Relaxed structures from a DFT study of the aqueous oxidation of the Si-H bond of SiH2(GeH3)-H (a cluster model of SiGe) by HO2⁻; 3 further explicit waters, multistep oxidation

They can include metastable forms and fragments. Learned potentials proposed many of the starting structures.

The reactants' complex (1 Ge, 13 H, 5 O and 1 Si atoms, charge -1, singlet), relaxed in B3LYP-D4 in a continuum of water:
20
pbc="F F F"
Ge 0.865 -1.023 2.164
Si -1.507 -0.762 2.085
H -1.92 0.425 2.878
O 0.341 0.576 -1.242
O 1.788 0.783 -1.226
O -0.39 1.466 -3.61
O 0.034 -2.014 -1.551
O -0.614 2.432 0.357
H 1.326 -1.265 3.617
H 1.318 -2.23 1.317
H 1.598 0.231 1.644
H -1.989 -0.603 0.692
H -2.153 -1.964 2.675
H 2.024 0.562 -0.308
H -0.096 1.112 -2.713
H -0.242 0.733 -4.225
H 0.155 -1.021 -1.41
H 0.317 -2.414 -0.716
H -0.25 1.727 -0.267
H -0.604 3.249 -0.161

The products' complex (1 Ge, 13 H, 5 O and 1 Si atoms, charge -1, singlet), relaxed in B3LYP-D4 in a continuum of water:
20
pbc="F F F"
Ge 0.301 2.425 -1.428
Si 1.057 0.145 -1.503
H -1.328 -3.231 -0.969
O -0.373 -3.263 -0.812
O 0.337 -0.752 -0.37
O -0.831 0.462 3.052
O -2.006 0.108 0.521
O 1.429 -0.857 2.027
H 0.911 3.305 -2.549
H 0.654 3.114 -0.087
H -1.238 2.532 -1.574
H 0.799 -0.355 -2.891
H 2.547 0.179 -1.357
H 1.039 -0.848 1.099
H -1.347 0.413 2.216
H -2.181 0.938 0.053
H -1.131 -0.216 0.146
H -0.109 -2.307 -0.663
H 0.004 0 2.814
H 1.469 -1.792 2.276

An intermediate (1 Ge, 13 H, 5 O and 1 Si atoms, charge -1, singlet), relaxed in B3LYP-D4 in a continuum of water:
20
pbc="F F F"
Ge -2.035 1.164 3.062
Si -1.293 0.771 0.64
H -2.048 -0.52 0.603
O -0.85 0.333 -1.109
O -0.009 1.341 -1.736
O 2.488 0.682 -0.859
O -0.072 -2.097 -1.881
O 2.626 -1.918 -1.68
H -3.58 1.292 3.345
H -1.506 2.471 3.764
H -1.638 0.082 4.137
H 0.136 0.829 1.066
H -1.919 2.061 0.229
H 0.904 1.098 -1.422
H 2.404 0.687 0.107
H 2.601 -0.274 -1.099
H -0.38 -1.186 -1.608
H -0.386 -2.211 -2.791
H 1.646 -2.058 -1.769
H 2.912 -2.548 -1.001
